Relaxed surfaces of La10S19 (P42/n)

Miller indices refer to the conventional cell with roughly a = 9.1 Å, c = 16.4 Å. A slab's termination, or an adsorbate's site, needn't be the most stable one. Unless it was free, the lattice is the bulk crystal's, which may come from another functional.

A (001) slab with O added as an adsorbate (20 La, 1 O and 38 S atoms), relaxed in r2SCAN+rVV10 with the first 39 atoms held:
59
Lattice="9.1218 0 0 0 9.1218 0 0 0 29.9424" pbc="T T F"
S 7.787 5.06 6.555
S 2.28 6.841 6.597
S 5.896 8.623 6.555
S 0.442 1.41 6.692
S 4.119 3.151 6.692
La 5.052 5.871 7.196
La 8.631 7.812 7.196
La 6.841 2.28 7.418
La 3.163 0.376 7.613
La 1.398 4.185 7.613
S 7.32 0.273 9.624
S 5.317 1.012 9.648
S 8.366 3.549 9.648
S 6.363 4.288 9.624
S 3.565 5.294 9.63
S 0.261 6.386 9.644
S 4.3 7.296 9.644
S 0.996 8.388 9.63
S 2.28 2.28 9.662
La 0.369 1.387 11.72
La 4.192 3.174 11.72
La 2.28 6.841 11.863
La 7.783 5.074 12.062
La 5.9 8.609 12.062
S 3.182 0.441 12.488
S 1.379 4.12 12.488
S 6.841 2.28 12.639
S 5.046 5.91 12.707
S 8.636 7.773 12.707
S 0.486 1.349 14.735
S 4.075 3.212 14.735
S 2.28 6.841 14.804
S 7.743 5.002 14.955
S 5.94 8.681 14.955
La 3.222 0.513 15.38
La 1.339 4.048 15.38
La 6.841 2.28 15.579
La 4.93 5.947 15.722
La 8.753 7.735 15.722
S 8.166 0.757 17.809
S 4.815 1.826 17.827
S 8.863 2.768 17.793
S 5.553 3.831 17.82
S 2.743 4.834 17.807
S 0.731 5.57 17.761
S 6.86 6.822 17.756
S 3.836 8.13 17.807
S 1.84 8.88 17.875
La 7.704 4.975 19.846
La 6.05 8.745 19.778
La 2.232 6.805 19.988
La 0.458 1.409 20.298
La 4.04 3.339 20.273
S 8.674 7.769 20.749
O 2.752 1.447 20.836
S 4.995 6.036 20.774
S 6.813 2.337 20.859
S 1.246 4.202 20.911
S 3.513 9.113 21.281

A (001) slab with O added as an adsorbate (20 La, 1 O and 38 S atoms), relaxed in r2SCAN+rVV10 with the first 39 atoms held:
59
Lattice="9.1218 0 0 0 9.1218 0 0 0 29.9424" pbc="T T F"
S 7.787 5.06 6.555
S 2.28 6.841 6.597
S 5.896 8.623 6.555
S 0.442 1.41 6.692
S 4.119 3.151 6.692
La 5.052 5.871 7.196
La 8.631 7.812 7.196
La 6.841 2.28 7.418
La 3.163 0.376 7.613
La 1.398 4.185 7.613
S 7.32 0.273 9.624
S 5.317 1.012 9.648
S 8.366 3.549 9.648
S 6.363 4.288 9.624
S 3.565 5.294 9.63
S 0.261 6.386 9.644
S 4.3 7.296 9.644
S 0.996 8.388 9.63
S 2.28 2.28 9.662
La 0.369 1.387 11.72
La 4.192 3.174 11.72
La 2.28 6.841 11.863
La 7.783 5.074 12.062
La 5.9 8.609 12.062
S 3.182 0.441 12.488
S 1.379 4.12 12.488
S 6.841 2.28 12.639
S 5.046 5.91 12.707
S 8.636 7.773 12.707
S 0.486 1.349 14.735
S 4.075 3.212 14.735
S 2.28 6.841 14.804
S 7.743 5.002 14.955
S 5.94 8.681 14.955
La 3.222 0.513 15.38
La 1.339 4.048 15.38
La 6.841 2.28 15.579
La 4.93 5.947 15.722
La 8.753 7.735 15.722
S 6.828 6.888 17.744
S 8.1 0.728 17.778
S 4.807 1.822 17.81
S 8.86 2.725 17.794
S 5.525 3.819 17.819
S 3.811 8.101 17.787
S 1.81 8.83 17.8
S 2.76 4.79 17.864
S 0.769 5.549 17.853
La 7.651 4.962 19.775
La 5.972 8.766 19.822
La 2.361 6.837 20.067
La 0.493 1.179 20.187
La 4.088 3.289 20.326
S 5.123 6.058 20.738
S 8.697 7.683 20.748
S 3.241 0.52 20.893
S 6.874 2.3 20.854
O 2.355 4.699 21.119
S 0.881 3.881 21.271

A (001) slab (20 La and 38 S atoms), relaxed in r2SCAN+rVV10 with the first 39 atoms held:
58
Lattice="9.1218 0 0 0 9.1218 0 0 0 29.9424" pbc="T T F"
S 7.787 5.06 6.555
S 2.28 6.841 6.597
S 5.896 8.623 6.555
S 0.442 1.41 6.692
S 4.119 3.151 6.692
La 5.052 5.871 7.196
La 8.631 7.812 7.196
La 6.841 2.28 7.418
La 3.163 0.376 7.613
La 1.398 4.185 7.613
S 7.32 0.273 9.624
S 5.317 1.012 9.648
S 8.366 3.549 9.648
S 6.363 4.288 9.624
S 3.565 5.294 9.63
S 0.261 6.386 9.644
S 4.3 7.296 9.644
S 0.996 8.388 9.63
S 2.28 2.28 9.662
La 0.369 1.387 11.72
La 4.192 3.174 11.72
La 2.28 6.841 11.863
La 7.783 5.074 12.062
La 5.9 8.609 12.062
S 3.182 0.441 12.488
S 1.379 4.12 12.488
S 6.841 2.28 12.639
S 5.046 5.91 12.707
S 8.636 7.773 12.707
S 0.486 1.349 14.735
S 4.075 3.212 14.735
S 2.28 6.841 14.804
S 7.743 5.002 14.955
S 5.94 8.681 14.955
La 3.222 0.513 15.38
La 1.339 4.048 15.38
La 6.841 2.28 15.579
La 4.93 5.947 15.722
La 8.753 7.735 15.722
S 8.126 0.735 17.814
S 4.823 1.822 17.799
S 8.861 2.738 17.8
S 5.559 3.824 17.813
S 2.76 4.834 17.821
S 0.758 5.574 17.795
S 6.842 6.841 17.781
S 3.804 8.111 17.796
S 1.801 8.851 17.821
La 7.726 4.937 19.831
La 5.959 8.742 19.831
La 2.281 6.84 20.027
La 0.49 1.31 20.25
La 4.072 3.25 20.249
S 6.842 2.281 20.848
S 5.004 5.971 20.752
S 8.679 7.712 20.753
S 3.225 0.498 20.891
S 1.336 4.064 20.891

A (001) slab with S added as an adsorbate (20 La and 39 S atoms), relaxed in r2SCAN+rVV10 with the first 39 atoms held:
59
Lattice="9.1218 0 0 0 9.1218 0 0 0 29.9424" pbc="T T F"
S 7.787 5.06 6.555
S 2.28 6.841 6.597
S 5.896 8.623 6.555
S 0.442 1.41 6.692
S 4.119 3.151 6.692
La 5.052 5.871 7.196
La 8.631 7.812 7.196
La 6.841 2.28 7.418
La 3.163 0.376 7.613
La 1.398 4.185 7.613
S 7.32 0.273 9.624
S 5.317 1.012 9.648
S 8.366 3.549 9.648
S 6.363 4.288 9.624
S 3.565 5.294 9.63
S 0.261 6.386 9.644
S 4.3 7.296 9.644
S 0.996 8.388 9.63
S 2.28 2.28 9.662
La 0.369 1.387 11.72
La 4.192 3.174 11.72
La 2.28 6.841 11.863
La 7.783 5.074 12.062
La 5.9 8.609 12.062
S 3.182 0.441 12.488
S 1.379 4.12 12.488
S 6.841 2.28 12.639
S 5.046 5.91 12.707
S 8.636 7.773 12.707
S 0.486 1.349 14.735
S 4.075 3.212 14.735
S 2.28 6.841 14.804
S 7.743 5.002 14.955
S 5.94 8.681 14.955
La 3.222 0.513 15.38
La 1.339 4.048 15.38
La 6.841 2.28 15.579
La 4.93 5.947 15.722
La 8.753 7.735 15.722
S 8.137 0.742 17.823
S 4.799 1.826 17.767
S 8.876 2.732 17.783
S 5.555 3.814 17.783
S 2.756 4.818 17.805
S 0.773 5.579 17.804
S 6.872 6.842 17.815
S 3.748 8.094 17.793
S 1.761 8.857 17.829
La 7.695 4.775 19.746
La 5.834 8.806 19.761
La 2.268 6.847 20.104
La 4.031 3.287 20.218
La 0.509 1.263 20.334
S 8.52 7.599 20.495
S 4.971 5.964 20.734
S 3.319 0.583 20.834
S 6.827 2.238 20.833
S 1.292 4.04 20.89
S 0.546 8.095 22.16

A (001) slab with S added as an adsorbate (20 La and 39 S atoms), relaxed in r2SCAN+rVV10 with the first 39 atoms held:
59
Lattice="9.1218 0 0 0 9.1218 0 0 0 29.9424" pbc="T T F"
S 7.787 5.06 6.555
S 2.28 6.841 6.597
S 5.896 8.623 6.555
S 0.442 1.41 6.692
S 4.119 3.151 6.692
La 5.052 5.871 7.196
La 8.631 7.812 7.196
La 6.841 2.28 7.418
La 3.163 0.376 7.613
La 1.398 4.185 7.613
S 7.32 0.273 9.624
S 5.317 1.012 9.648
S 8.366 3.549 9.648
S 6.363 4.288 9.624
S 3.565 5.294 9.63
S 0.261 6.386 9.644
S 4.3 7.296 9.644
S 0.996 8.388 9.63
S 2.28 2.28 9.662
La 0.369 1.387 11.72
La 4.192 3.174 11.72
La 2.28 6.841 11.863
La 7.783 5.074 12.062
La 5.9 8.609 12.062
S 3.182 0.441 12.488
S 1.379 4.12 12.488
S 6.841 2.28 12.639
S 5.046 5.91 12.707
S 8.636 7.773 12.707
S 0.486 1.349 14.735
S 4.075 3.212 14.735
S 2.28 6.841 14.804
S 7.743 5.002 14.955
S 5.94 8.681 14.955
La 3.222 0.513 15.38
La 1.339 4.048 15.38
La 6.841 2.28 15.579
La 4.93 5.947 15.722
La 8.753 7.735 15.722
S 6.839 6.878 17.737
S 8.105 0.734 17.809
S 4.797 1.801 17.801
S 8.869 2.729 17.832
S 5.508 3.802 17.817
S 2.78 4.824 17.833
S 0.783 5.58 17.795
S 3.794 8.095 17.802
S 1.802 8.829 17.82
La 7.632 4.951 19.735
La 5.938 8.74 19.812
La 2.339 6.762 20.105
La 0.48 1.119 20.225
La 4.12 3.228 20.369
S 1.196 3.94 20.732
S 5.157 6.026 20.693
S 6.827 2.243 20.847
S 8.686 7.629 20.751
S 3.209 0.456 20.919
S 2.392 4.7 22.241

A (001) slab with S added as an adsorbate (20 La and 39 S atoms), relaxed in r2SCAN+rVV10 with the first 39 atoms held:
59
Lattice="9.1218 0 0 0 9.1218 0 0 0 29.9424" pbc="T T F"
S 7.787 5.06 6.555
S 2.28 6.841 6.597
S 5.896 8.623 6.555
S 0.442 1.41 6.692
S 4.119 3.151 6.692
La 5.052 5.871 7.196
La 8.631 7.812 7.196
La 6.841 2.28 7.418
La 3.163 0.376 7.613
La 1.398 4.185 7.613
S 7.32 0.273 9.624
S 5.317 1.012 9.648
S 8.366 3.549 9.648
S 6.363 4.288 9.624
S 3.565 5.294 9.63
S 0.261 6.386 9.644
S 4.3 7.296 9.644
S 0.996 8.388 9.63
S 2.28 2.28 9.662
La 0.369 1.387 11.72
La 4.192 3.174 11.72
La 2.28 6.841 11.863
La 7.783 5.074 12.062
La 5.9 8.609 12.062
S 3.182 0.441 12.488
S 1.379 4.12 12.488
S 6.841 2.28 12.639
S 5.046 5.91 12.707
S 8.636 7.773 12.707
S 0.486 1.349 14.735
S 4.075 3.212 14.735
S 2.28 6.841 14.804
S 7.743 5.002 14.955
S 5.94 8.681 14.955
La 3.222 0.513 15.38
La 1.339 4.048 15.38
La 6.841 2.28 15.579
La 4.93 5.947 15.722
La 8.753 7.735 15.722
S 8.153 0.719 17.843
S 4.85 1.838 17.808
S 8.873 2.719 17.848
S 5.588 3.845 17.807
S 2.727 4.868 17.804
S 0.715 5.577 17.797
S 6.858 6.791 17.782
S 3.781 8.1 17.771
S 1.778 8.853 17.796
La 5.895 8.572 19.803
La 7.73 4.906 19.937
La 2.223 6.895 20.022
La 3.901 3.311 20.131
La 0.415 1.344 20.389
S 6.628 2.211 20.65
S 4.971 5.962 20.757
S 8.612 7.725 20.789
S 3.155 0.517 20.874
S 1.406 4.214 20.88
S 7.817 2.864 22.211

A (001) slab with S added as an adsorbate (20 La and 39 S atoms), relaxed in r2SCAN+rVV10 with the first 39 atoms held:
59
Lattice="9.1218 0 0 0 9.1218 0 0 0 29.9424" pbc="T T F"
S 7.787 5.06 6.555
S 2.28 6.841 6.597
S 5.896 8.623 6.555
S 0.442 1.41 6.692
S 4.119 3.151 6.692
La 5.052 5.871 7.196
La 8.631 7.812 7.196
La 6.841 2.28 7.418
La 3.163 0.376 7.613
La 1.398 4.185 7.613
S 7.32 0.273 9.624
S 5.317 1.012 9.648
S 8.366 3.549 9.648
S 6.363 4.288 9.624
S 3.565 5.294 9.63
S 0.261 6.386 9.644
S 4.3 7.296 9.644
S 0.996 8.388 9.63
S 2.28 2.28 9.662
La 0.369 1.387 11.72
La 4.192 3.174 11.72
La 2.28 6.841 11.863
La 7.783 5.074 12.062
La 5.9 8.609 12.062
S 3.182 0.441 12.488
S 1.379 4.12 12.488
S 6.841 2.28 12.639
S 5.046 5.91 12.707
S 8.636 7.773 12.707
S 0.486 1.349 14.735
S 4.075 3.212 14.735
S 2.28 6.841 14.804
S 7.743 5.002 14.955
S 5.94 8.681 14.955
La 3.222 0.513 15.38
La 1.339 4.048 15.38
La 6.841 2.28 15.579
La 4.93 5.947 15.722
La 8.753 7.735 15.722
S 8.125 0.722 17.813
S 4.811 1.817 17.819
S 8.864 2.712 17.825
S 5.524 3.814 17.814
S 2.792 4.817 17.827
S 0.777 5.558 17.829
S 6.824 6.856 17.76
S 3.826 8.12 17.759
S 1.815 8.861 17.809
La 7.592 4.951 19.767
La 5.989 8.747 19.818
La 2.344 6.912 19.973
La 0.517 1.289 20.339
La 4.07 3.171 20.378
S 1.275 4.138 20.664
S 8.693 7.706 20.742
S 4.999 5.937 20.759
S 3.331 0.349 20.859
S 6.851 2.292 20.86
S 1.823 3.072 22.357

A (001) slab (20 La and 38 S atoms), relaxed in HSE06+D4 with the first 39 atoms held:
58
Lattice="9.1218 0 0 0 9.1218 0 0 0 29.9424" pbc="T T F"
S 7.787 5.06 6.555
S 2.28 6.841 6.597
S 5.896 8.623 6.555
S 0.442 1.41 6.692
S 4.119 3.151 6.692
La 5.052 5.871 7.196
La 8.631 7.812 7.196
La 6.841 2.28 7.418
La 3.163 0.376 7.613
La 1.398 4.185 7.613
S 7.32 0.273 9.624
S 5.317 1.012 9.648
S 8.366 3.549 9.648
S 6.363 4.288 9.624
S 3.565 5.294 9.63
S 0.261 6.386 9.644
S 4.3 7.296 9.644
S 0.996 8.388 9.63
S 2.28 2.28 9.662
La 0.369 1.387 11.72
La 4.192 3.174 11.72
La 2.28 6.841 11.863
La 7.783 5.074 12.062
La 5.9 8.609 12.062
S 3.182 0.441 12.488
S 1.379 4.12 12.488
S 6.841 2.28 12.639
S 5.046 5.91 12.707
S 8.636 7.773 12.707
S 0.486 1.349 14.735
S 4.075 3.212 14.735
S 2.28 6.841 14.804
S 7.743 5.002 14.955
S 5.94 8.681 14.955
La 3.222 0.513 15.38
La 1.339 4.048 15.38
La 6.841 2.28 15.579
La 4.93 5.947 15.722
La 8.753 7.735 15.722
S 6.841 6.841 17.749
S 8.125 0.745 17.776
S 4.821 1.837 17.765
S 8.862 2.724 17.765
S 5.557 3.816 17.776
S 2.749 4.836 17.786
S 0.768 5.575 17.764
S 3.793 8.108 17.764
S 1.812 8.846 17.786
La 7.724 4.933 19.765
La 5.959 8.75 19.765
La 2.28 6.841 19.966
La 0.494 1.306 20.183
La 4.067 3.255 20.183
S 4.996 5.966 20.671
S 8.687 7.716 20.671
S 3.225 0.505 20.808
S 6.841 2.28 20.764
S 1.336 4.056 20.808

A (001) slab with O added as an adsorbate (20 La, 1 O and 38 S atoms), relaxed in HSE06+D4 with the first 39 atoms held:
59
Lattice="9.1218 0 0 0 9.1218 0 0 0 29.9424" pbc="T T F"
S 7.787 5.06 6.555
S 2.28 6.841 6.597
S 5.896 8.623 6.555
S 0.442 1.41 6.692
S 4.119 3.151 6.692
La 5.052 5.871 7.196
La 8.631 7.812 7.196
La 6.841 2.28 7.418
La 3.163 0.376 7.613
La 1.398 4.185 7.613
S 7.32 0.273 9.624
S 5.317 1.012 9.648
S 8.366 3.549 9.648
S 6.363 4.288 9.624
S 3.565 5.294 9.63
S 0.261 6.386 9.644
S 4.3 7.296 9.644
S 0.996 8.388 9.63
S 2.28 2.28 9.662
La 0.369 1.387 11.72
La 4.192 3.174 11.72
La 2.28 6.841 11.863
La 7.783 5.074 12.062
La 5.9 8.609 12.062
S 3.182 0.441 12.488
S 1.379 4.12 12.488
S 6.841 2.28 12.639
S 5.046 5.91 12.707
S 8.636 7.773 12.707
S 0.486 1.349 14.735
S 4.075 3.212 14.735
S 2.28 6.841 14.804
S 7.743 5.002 14.955
S 5.94 8.681 14.955
La 3.222 0.513 15.38
La 1.339 4.048 15.38
La 6.841 2.28 15.579
La 4.93 5.947 15.722
La 8.753 7.735 15.722
S 0.734 5.567 17.734
S 6.858 6.821 17.726
S 8.163 0.764 17.775
S 4.817 1.838 17.788
S 8.867 2.752 17.754
S 5.551 3.821 17.784
S 2.726 4.844 17.774
S 3.826 8.122 17.773
S 1.851 8.871 17.842
La 6.049 8.743 19.72
La 7.696 4.971 19.784
La 2.227 6.805 19.936
La 0.452 1.415 20.235
La 4.03 3.341 20.205
O 2.747 1.446 20.741
S 4.982 6.025 20.689
S 8.674 7.777 20.673
S 6.81 2.338 20.775
S 1.236 4.203 20.836
S 3.505 0.005 21.197

A (001) slab with S added as an adsorbate (20 La and 39 S atoms), relaxed in HSE06+D4 with the first 39 atoms held:
59
Lattice="9.1218 0 0 0 9.1218 0 0 0 29.9424" pbc="T T F"
S 7.787 5.06 6.555
S 2.28 6.841 6.597
S 5.896 8.623 6.555
S 0.442 1.41 6.692
S 4.119 3.151 6.692
La 5.052 5.871 7.196
La 8.631 7.812 7.196
La 6.841 2.28 7.418
La 3.163 0.376 7.613
La 1.398 4.185 7.613
S 7.32 0.273 9.624
S 5.317 1.012 9.648
S 8.366 3.549 9.648
S 6.363 4.288 9.624
S 3.565 5.294 9.63
S 0.261 6.386 9.644
S 4.3 7.296 9.644
S 0.996 8.388 9.63
S 2.28 2.28 9.662
La 0.369 1.387 11.72
La 4.192 3.174 11.72
La 2.28 6.841 11.863
La 7.783 5.074 12.062
La 5.9 8.609 12.062
S 3.182 0.441 12.488
S 1.379 4.12 12.488
S 6.841 2.28 12.639
S 5.046 5.91 12.707
S 8.636 7.773 12.707
S 0.486 1.349 14.735
S 4.075 3.212 14.735
S 2.28 6.841 14.804
S 7.743 5.002 14.955
S 5.94 8.681 14.955
La 3.222 0.513 15.38
La 1.339 4.048 15.38
La 6.841 2.28 15.579
La 4.93 5.947 15.722
La 8.753 7.735 15.722
S 4.797 1.841 17.733
S 8.873 2.721 17.745
S 5.551 3.808 17.747
S 8.133 0.751 17.785
S 2.751 4.815 17.771
S 0.789 5.579 17.774
S 6.873 6.845 17.784
S 3.745 8.089 17.763
S 1.779 8.849 17.795
La 7.697 4.767 19.679
La 5.832 8.814 19.701
La 2.27 6.845 20.041
La 4.027 3.286 20.156
La 0.513 1.257 20.26
S 8.523 7.599 20.396
S 6.824 2.239 20.747
S 4.962 5.959 20.657
S 3.315 0.586 20.751
S 1.292 4.026 20.804
S 0.543 8.09 22.062
